Relaxed structures from a DFT study of these cases:
- a (110) superlattice of perovskite SrTiO3 and CaZrO3; 1 and 1 cation planes in turn, stress-free
- perovskite CaZrO3; stress-free

They can include metastable forms, forms that only their symmetry keeps from distorting, and reference structures, such as a clean host or a free molecule. Many lattices were held, and may come from another functional. Learned potentials proposed many of the starting structures, and made any amorphous part.

A crystal, started in the perovskite structure (CaSrTiZrO6), relaxed in PBEsol with the lattice free:
{"group": "Ccc2", "cell": {"a": 11.083, "b": 11.1, "c": 8.106}, "sites": [["Ca", "4c", 0.25, 0.25, 0.5012], ["Ca", "4c", 0.25, 0.25, 0.935], ["O", "8d", 0.045, 0.2516, 0.0153], ["O", "8d", 0.0992, 0.1099, 0.2917], ["O", "8d", 0.1029, 0.3898, 0.7253], ["O", "8d", 0.1352, 0.3558, 0.3128], ["O", "8d", 0.1402, 0.1482, 0.7087], ["O", "8d", 0.2476, 0.0435, 0.0011], ["Sr", "4a", 0, 0, 0.0193], ["Sr", "4b", 0, 0.5, 0.4785], ["Ti", "8d", 0.0075, 0.252, 0.23], ["Zr", "8d", 0.2494, 0.0061, 0.247]]}

A crystal, started in the perovskite structure (CaSrTiZrO6), relaxed in r2SCAN+rVV10 with the lattice free:
{"group": "Ccc2", "cell": {"a": 11.109, "b": 11.128, "c": 8.113}, "sites": [["Ca", "4c", 0.25, 0.25, 0.5011], ["Ca", "4c", 0.25, 0.25, 0.9363], ["O", "8d", 0.0446, 0.2513, 0.0153], ["O", "8d", 0.1001, 0.1107, 0.2919], ["O", "8d", 0.1035, 0.3889, 0.7248], ["O", "8d", 0.1348, 0.356, 0.3115], ["O", "8d", 0.1395, 0.1476, 0.709], ["O", "8d", 0.248, 0.0433, 0.0012], ["Sr", "4a", 0, 0, 0.0189], ["Sr", "4b", 0, 0.5, 0.4795], ["Ti", "8d", 0.0074, 0.2518, 0.2302], ["Zr", "8d", 0.2495, 0.006, 0.2472]]}

A crystal, started in the perovskite structure (CaSrTiZrO6), relaxed in LDA with the lattice free:
{"group": "Ccc2", "cell": {"a": 10.985, "b": 11.005, "c": 8.015}, "sites": [["Ca", "4c", 0.25, 0.25, 0.5016], ["Ca", "4c", 0.25, 0.25, 0.9339], ["O", "8d", 0.0453, 0.2515, 0.0138], ["O", "8d", 0.0983, 0.1094, 0.2924], ["O", "8d", 0.1024, 0.3902, 0.7247], ["O", "8d", 0.1352, 0.3554, 0.3142], ["O", "8d", 0.1407, 0.1488, 0.7076], ["O", "8d", 0.2474, 0.0449, 0.0007], ["Sr", "4a", 0, 0, 0.021], ["Sr", "4b", 0, 0.5, 0.4786], ["Ti", "8d", 0.0072, 0.252, 0.2308], ["Zr", "8d", 0.2494, 0.0063, 0.2474]]}
